Relaxed crystal structures

Hf5CON3 (R3m), no spin, relaxed in r2SCAN:
{"group": "R3m", "cell": {"a": 3.227, "c": 39.278}, "sites": [["Hf", "3a", 0, 0, 0], ["Hf", "3a", 0, 0, 0.1979], ["Hf", "3a", 0, 0, 0.7985], ["Hf", "3a", 0, 0, 0.3967], ["Hf", "3a", 0, 0, 0.5966], ["C", "3a", 0, 0, 0.4977], ["N", "3a", 0, 0, 0.0967], ["N", "3a", 0, 0, 0.8997], ["N", "3a", 0, 0, 0.6976], ["O", "3a", 0, 0, 0.2979]]}

Hf5CN3F (R3m), no spin, relaxed in r2SCAN:
{"group": "R3m", "cell": {"a": 3.23, "c": 45.905}, "sites": [["Hf", "3a", 0, 0, 0], ["Hf", "3a", 0, 0, 0.1705], ["Hf", "3a", 0, 0, 0.7808], ["Hf", "3a", 0, 0, 0.3881], ["Hf", "3a", 0, 0, 0.5577], ["C", "3a", 0, 0, 0.4744], ["N", "3a", 0, 0, 0.0838], ["N", "3a", 0, 0, 0.8675], ["N", "3a", 0, 0, 0.695], ["F", "3a", 0, 0, 0.2522]]}

Hf20BC4N15 (R3m), no spin, relaxed in r2SCAN:
{"group": "R3m", "cell": {"a": 6.458, "c": 39.514}, "sites": [["Hf", "3a", 0, 0, 0], ["Hf", "9b", 0.4992, 0.5008, 0], ["Hf", "3a", 0, 0, 0.1993], ["Hf", "9b", 0.4997, 0.5003, 0.1992], ["Hf", "3a", 0, 0, 0.8004], ["Hf", "9b", 0.4999, 0.5001, 0.8003], ["Hf", "3a", 0, 0, 0.3992], ["Hf", "9b", 0.5007, 0.4993, 0.3997], ["Hf", "3a", 0, 0, 0.6006], ["Hf", "9b", 0.501, 0.499, 0.6005], ["C", "3a", 0, 0, 0.4997], ["C", "9b", 0.5, 0.5, 0.4998], ["N", "3a", 0, 0, 0.0987], ["N", "9b", 0.5001, 0.4999, 0.0985], ["N", "3a", 0, 0, 0.9002], ["N", "9b", 0.502, 0.498, 0.9007], ["N", "3a", 0, 0, 0.7013], ["N", "9b", 0.4984, 0.5016, 0.7005], ["B", "3a", 0, 0, 0.3002], ["N", "9b", 0.5002, 0.4998, 0.3]]}
